Relaxed surfaces of SnZr4C4Hf2Pb2 (P-6m2)

Miller indices refer to the conventional cell with roughly a = 3.4 Å, c = 23.2 Å. A slab's termination, or an adsorbate's site, needn't be the most stable one. Unless it was free, the lattice is the bulk crystal's, which may come from another functional.

A (0001) slab (4 C, 2 Hf, 2 Pb, 1 Sn and 4 Zr atoms), relaxed in r2SCAN:
13
Lattice="3.3588 0 0 -1.6794 2.9088 0 0 0 35.1524" pbc="T T F"
Pb 0 0 7.336
Zr 1.679 0.97 10.052
C 0 1.939 11.231
Hf 0 0 12.599
C 1.679 0.97 13.955
Zr 0 1.939 15.141
Sn 0 0 17.576
Zr 0 1.939 20.011
C 1.679 0.97 21.197
Hf 0 0 22.553
C 0 1.939 23.921
Zr 1.679 0.97 25.1
Pb 0 0 27.816

A (10-10) slab (16 C, 8 Hf, 8 Pb, 4 Sn and 16 Zr atoms), relaxed in r2SCAN with the first 26 atoms held:
52
Lattice="3.3588 0 0 0 23.3409 0 0 0 29.5439" pbc="T T F"
C 1.679 3.617 12.348
Zr 1.679 7.516 12.348
Zr 1.679 15.825 12.348
C 1.679 19.724 12.348
Sn 0 0 13.318
Hf 0 4.975 13.318
Pb 0 10.076 13.318
Pb 0 13.265 13.318
Hf 0 18.366 13.318
Zr 1.679 2.43 14.287
C 1.679 6.333 14.287
C 1.679 17.008 14.287
Zr 1.679 20.911 14.287
C 0 3.617 15.257
Zr 0 7.516 15.257
Zr 0 15.825 15.257
C 0 19.724 15.257
Sn 1.679 0 16.226
Hf 1.679 4.975 16.226
Pb 1.679 10.076 16.226
Pb 1.679 13.265 16.226
Hf 1.679 18.366 16.226
Zr 0 2.43 17.196
C 0 6.333 17.196
C 0 17.008 17.196
Zr 0 20.911 17.196
Sn 0 0 7.513
Zr 1.679 2.455 8.627
Zr 1.679 20.885 8.627
C 0 3.663 9.444
C 0 19.677 9.444
Sn 1.679 0 10.359
Hf 1.679 4.93 10.556
Hf 1.679 18.411 10.556
Zr 0 2.392 11.421
C 0 6.351 11.404
C 0 16.99 11.404
Zr 0 20.949 11.421
C 1.679 3.606 18.146
Zr 1.679 7.579 18.129
Zr 1.679 15.761 18.129
C 1.679 19.735 18.146
Hf 0 5.016 18.977
Hf 0 18.325 18.977
Pb 0 10.092 19.257
Pb 0 13.248 19.257
C 1.679 6.292 20.099
C 1.679 17.049 20.099
Zr 0 7.466 20.93
Zr 0 15.874 20.93
Pb 1.679 10.005 22.18
Pb 1.679 13.335 22.18

A (10-11) slab (16 C, 8 Hf, 8 Pb, 4 Sn and 16 Zr atoms), relaxed in r2SCAN with the first 31 atoms held:
52
Lattice="3.3588 0 0 1.6794 23.5214 0 0 0 30.6783" pbc="T T F"
C 3.359 19.332 11.863
Pb 1.679 12.803 12.027
C 3.359 5.805 12.132
Hf 1.679 17.865 12.658
C 1.679 2.99 12.758
Zr 1.679 6.859 13.24
Sn 1.679 22.802 13.273
C 3.359 16.397 13.452
Hf 3.359 4.217 13.888
Zr 3.359 20.271 13.935
Zr 1.679 15.104 14.268
Zr 1.679 1.572 14.536
Pb 3.359 9.279 14.519
C 1.679 18.973 14.75
Pb 3.359 12.443 14.913
C 1.679 5.445 15.018
Hf 3.359 17.506 15.544
C 3.359 2.63 15.645
Zr 3.359 6.499 16.127
Sn 3.359 22.442 16.159
C 1.679 16.038 16.338
Hf 1.679 3.857 16.775
Zr 1.679 19.911 16.821
Zr 3.359 14.744 17.154
Zr 3.359 1.212 17.422
Pb 1.679 8.92 17.405
C 3.359 18.613 17.636
Pb 1.679 12.084 17.8
C 3.359 5.086 17.905
Hf 1.679 17.146 18.431
C 1.679 2.271 18.531
Sn 3.359 0.013 7.5
Zr 3.359 20.973 8.309
Zr 1.679 2.295 8.914
C 1.679 19.677 8.972
C 3.359 3.384 9.879
Hf 3.359 18.282 9.913
Sn 3.359 23.174 10.339
C 1.679 16.78 10.572
Hf 1.679 4.514 11.137
Zr 1.679 20.672 11.099
Zr 3.359 15.511 11.365
Zr 3.359 1.889 11.685
Zr 1.679 6.225 19
C 3.359 15.741 19.299
Hf 3.359 3.549 19.494
Zr 1.679 14.431 19.93
Pb 3.359 8.587 20.597
C 1.679 4.667 20.739
Pb 3.359 11.82 20.807
Zr 3.359 5.655 21.775
Pb 1.679 7.888 23.459

A (20-23) slab (32 C, 16 Hf, 16 Pb, 8 Sn and 32 Zr atoms), relaxed in r2SCAN with the first 62 atoms held:
104
Lattice="3.3588 0 0 1.6794 47.4903 0 0 0 30.334" pbc="T T F"
Zr 1.679 25.154 11.789
Sn 1.679 46.421 11.819
Zr 1.679 6.497 12.247
Pb 3.359 32.848 12.241
Hf 1.679 17.519 12.334
Zr 1.679 38.677 12.344
Zr 3.359 43.855 12.325
C 1.679 28.991 12.506
Hf 3.359 3.821 12.733
Pb 3.359 35.982 12.827
C 3.359 16.005 13.038
C 3.359 26.143 12.96
C 1.679 42.509 13.06
Zr 1.679 1.141 13.218
Sn 1.679 22.409 13.249
Pb 3.359 8.836 13.67
Zr 3.359 29.975 13.677
Zr 1.679 14.664 13.774
Zr 3.359 19.842 13.755
Hf 3.359 40.997 13.764
C 1.679 4.978 13.936
Hf 1.679 27.299 14.163
Pb 3.359 11.97 14.256
C 3.359 2.13 14.39
C 1.679 18.497 14.49
C 1.679 39.483 14.468
Zr 3.359 24.619 14.648
Sn 3.359 45.887 14.678
Zr 3.359 5.963 15.106
Pb 1.679 32.314 15.1
Hf 3.359 16.984 15.194
Zr 3.359 38.142 15.203
Zr 1.679 43.32 15.185
C 3.359 28.456 15.365
Hf 1.679 3.287 15.592
Pb 1.679 35.448 15.686
C 1.679 25.608 15.819
C 1.679 15.471 15.897
C 3.359 41.975 15.92
Zr 3.359 0.607 16.078
Sn 3.359 21.874 16.108
Pb 1.679 8.301 16.53
Zr 1.679 29.441 16.536
Zr 3.359 14.13 16.633
Zr 1.679 19.308 16.614
Hf 1.679 40.462 16.623
C 3.359 4.444 16.795
Hf 3.359 26.764 17.022
Pb 1.679 11.435 17.116
C 1.679 1.596 17.249
C 3.359 17.962 17.349
C 3.359 38.949 17.327
Zr 1.679 24.085 17.507
Sn 1.679 45.352 17.537
Zr 1.679 5.428 17.965
Pb 3.359 31.779 17.959
Zr 3.359 42.786 18.044
Hf 1.679 16.45 18.053
Zr 1.679 37.608 18.062
C 1.679 27.922 18.225
Hf 3.359 2.752 18.451
Pb 3.359 34.913 18.545
Zr 1.679 2.241 7.754
C 3.359 3.25 8.691
Sn 3.359 46.863 8.671
Zr 3.359 25.758 9.158
Zr 1.679 44.326 9.573
Hf 1.679 4.287 10.045
Sn 3.359 22.894 10.093
C 1.679 26.765 10.094
C 3.359 42.997 10.162
Zr 3.359 1.605 10.382
Zr 1.679 20.355 10.989
Hf 1.679 41.531 11.048
C 3.359 5.523 11.11
C 1.679 2.663 11.55
C 3.359 18.993 11.542
Hf 3.359 27.8 11.459
C 3.359 39.992 11.619
C 3.359 25.112 18.633
C 3.359 14.941 18.739
C 1.679 41.466 18.768
Sn 1.679 21.367 19.025
Hf 3.359 39.947 19.325
Zr 1.679 13.53 19.428
Zr 3.359 29.008 19.371
Pb 3.359 7.736 19.468
Zr 3.359 18.733 19.485
C 1.679 3.836 19.716
Hf 1.679 26.288 19.705
Pb 3.359 10.838 20.066
C 1.679 17.406 20.203
C 1.679 38.502 20.211
Zr 3.359 4.888 20.726
Hf 3.359 15.872 20.747
Zr 3.359 37.194 20.8
C 3.359 27.337 21.05
Pb 1.679 31.253 21.228
Pb 1.679 34.521 21.481
C 1.679 14.4 21.611
Zr 1.679 28.329 22.005
Zr 3.359 13.093 22.203
Pb 1.679 7.162 22.352
Pb 1.679 10.381 22.967

A (20-21) slab (32 C, 16 Hf, 16 Pb, 8 Sn and 32 Zr atoms), relaxed in r2SCAN with the first 57 atoms held:
104
Lattice="3.3588 0 0 1.6794 46.7722 0 0 0 29.8649" pbc="T T F"
Zr 3.359 25.48 11.855
Hf 1.679 41.445 11.878
C 3.359 29.375 12.097
Zr 1.679 15.492 12.204
Sn 1.679 46.41 12.187
C 1.679 19.384 12.446
Hf 3.359 4.603 12.497
Pb 3.359 9.695 12.814
C 3.359 40.029 12.761
C 1.679 26.604 12.896
Pb 3.359 12.877 13.012
Zr 3.359 43.925 13.004
Zr 1.679 30.496 13.139
Zr 1.679 2.003 13.306
Hf 3.359 17.969 13.33
C 1.679 5.899 13.549
Sn 3.359 22.934 13.639
Zr 1.679 38.788 13.655
Hf 3.359 27.899 13.948
C 1.679 42.68 13.898
C 1.679 16.553 14.213
C 3.359 3.128 14.348
Pb 3.359 32.991 14.266
Zr 1.679 20.448 14.456
Pb 3.359 36.173 14.464
Zr 3.359 7.019 14.59
Zr 1.679 25.299 14.758
Hf 3.359 41.265 14.781
C 1.679 29.195 15.001
Zr 3.359 15.312 15.107
Sn 3.359 46.23 15.091
C 3.359 19.203 15.349
Hf 1.679 4.422 15.4
Pb 1.679 9.514 15.717
C 1.679 39.848 15.664
C 3.359 26.424 15.799
Pb 1.679 12.696 15.916
Zr 1.679 43.744 15.907
Zr 3.359 30.315 16.042
Zr 3.359 1.822 16.209
Hf 1.679 17.788 16.233
C 3.359 5.718 16.452
Sn 1.679 22.753 16.542
Zr 3.359 38.607 16.559
C 3.359 42.499 16.801
Hf 1.679 27.718 16.852
C 3.359 16.372 17.116
Pb 1.679 32.81 17.169
C 1.679 2.947 17.251
Zr 3.359 20.267 17.359
Pb 1.679 35.992 17.367
Zr 1.679 6.838 17.493
Zr 3.359 25.118 17.661
Hf 1.679 41.084 17.684
C 3.359 29.014 17.904
Zr 1.679 15.131 18.01
Sn 1.679 46.049 17.994
Zr 1.679 2.43 7.736
Sn 3.359 23.302 7.842
C 3.359 3.54 8.55
Zr 1.679 20.784 8.809
Sn 3.359 46.476 8.999
Zr 1.679 25.69 9.088
C 3.359 19.524 9.545
Hf 1.679 4.73 9.765
C 3.359 26.846 9.977
Zr 1.679 44.095 10.194
Zr 3.359 2.113 10.431
Hf 1.679 18.188 10.575
C 3.359 6.087 10.667
Sn 1.679 23.132 10.684
C 3.359 42.813 10.922
Hf 1.679 28.049 11.178
C 3.359 16.716 11.333
Pb 1.679 33.241 11.367
C 1.679 3.306 11.462
Pb 1.679 36.29 11.548
Zr 3.359 20.668 11.596
Zr 1.679 7.19 11.672
Hf 3.359 4.256 18.156
C 1.679 19.046 18.238
C 3.359 39.677 18.541
Pb 3.359 9.316 18.737
C 1.679 26.22 18.671
Zr 3.359 43.549 18.802
Pb 3.359 12.516 18.937
Zr 1.679 30.196 18.931
Hf 3.359 17.603 18.984
C 1.679 5.467 19.374
Zr 1.679 38.37 19.428
Hf 3.359 27.552 19.573
C 1.679 42.333 19.676
C 1.679 16.272 20.045
Zr 3.359 6.579 20.274
Hf 3.359 40.902 20.395
Pb 3.359 32.578 20.469
Pb 3.359 35.808 20.651
Zr 3.359 15.051 20.798
C 1.679 28.716 20.785
C 1.679 39.59 21.456
Pb 1.679 9.067 21.647
Zr 3.359 29.794 21.642
Pb 1.679 12.411 21.851
Zr 3.359 38.417 22.171
